Relaxed structures: β-In0.25Ga1.75O3/β-In0.5Ga1.5O3 on β-Al0.75In0.5Ga0.75O3(001)

Each layer is strained to the substrate's lattice, and an alloy is one ordered cell. In a superlattice, the layers' middles were held while the interfaces relaxed.

A superlattice of the two layers (Ga32In8O60), relaxed in r2SCAN:
100
Lattice="12.45 0 0 0 3.084 0 5.7766 0 28.8673" pbc="T T T"
O 8.265 1.542 0.525
O 1.842 0 0.611
Ga 11.094 0 1.193
Ga 4.699 1.542 1.155
O 5.691 0 1.377
O 12.062 1.542 1.48
In 7.777 0 1.835
Ga 1.515 1.542 1.77
O 3.403 1.542 2.479
O 9.836 0 2.594
O 1.374 0 3.208
O 7.664 1.542 3.351
Ga 3.262 0 3.869
Ga 9.644 1.542 4.003
O 5.216 0 4.165
O 11.557 1.542 4.308
Ga 6.193 1.542 4.485
Ga 12.526 0 4.565
O 2.947 1.542 5.02
O 9.324 0 5.15
O 6.814 1.542 6.184
O 12.996 0 6.35
Ga 3.339 1.542 6.812
Ga 9.764 0 6.941
O 4.309 0 7.091
O 10.739 1.542 7.205
In 6.406 0 7.519
Ga 12.638 1.542 7.515
O 2.069 1.542 8.181
O 8.47 0 8.292
O 12.483 0 8.929
O 6.309 1.542 9.05
Ga 1.929 0 9.581
Ga 8.276 1.542 9.714
O 3.867 0 9.885
O 10.201 1.542 10.006
Ga 4.845 1.542 10.196
Ga 11.167 0 10.263
O 14.061 1.542 10.725
O 7.953 0 10.85
O 5.443 1.542 11.906
O 11.616 0 12.045
Ga 14.486 1.542 12.495
Ga 8.394 0 12.641
O 2.976 0 12.852
O 9.357 1.542 12.882
Ga 11.239 1.542 13.193
In 5.082 0 13.255
O 13.162 1.542 13.791
O 7.135 0 14.014
O 11.037 0 14.596
O 5.034 1.542 14.786
In 13.106 0 15.313
Ga 6.948 1.542 15.451
O 8.84 1.542 15.74
O 15.188 0 15.752
Ga 9.805 0 16.007
Ga 3.7 1.542 16.06
O 6.604 0 16.599
O 12.622 1.542 16.627
O 10.222 0 17.806
O 4.238 1.542 17.782
Ga 13.158 1.542 18.348
Ga 7.021 0 18.408
O 14.117 0 18.662
O 7.985 1.542 18.657
Ga 9.873 1.542 18.954
In 16.211 0 19.104
O 11.806 1.542 19.598
O 5.816 0 19.84
O 9.69 0 20.386
O 16.149 1.542 20.628
In 11.744 0 21.122
Ga 5.632 1.542 21.272
O 13.838 0 21.564
O 7.52 1.542 21.569
Ga 8.483 0 21.826
Ga 14.8 1.542 21.888
O 5.288 0 22.428
O 11.292 1.542 22.453
O 8.9 0 23.634
O 15.346 1.542 23.609
Ga 5.705 0 24.236
Ga 11.838 1.542 24.174
O 12.805 0 24.484
O 6.667 1.542 24.49
Ga 8.558 1.542 24.791
In 14.896 0 24.936
O 10.49 1.542 25.437
O 16.955 0 25.678
O 8.37 0 26.214
O 14.844 1.542 26.454
In 10.417 0 26.968
Ga 16.782 1.542 27.102
O 12.516 0 27.359
O 6.22 1.542 27.418
Ga 7.186 0 27.67
Ga 13.472 1.542 27.685
O 16.449 0 28.261
O 9.93 1.542 28.29
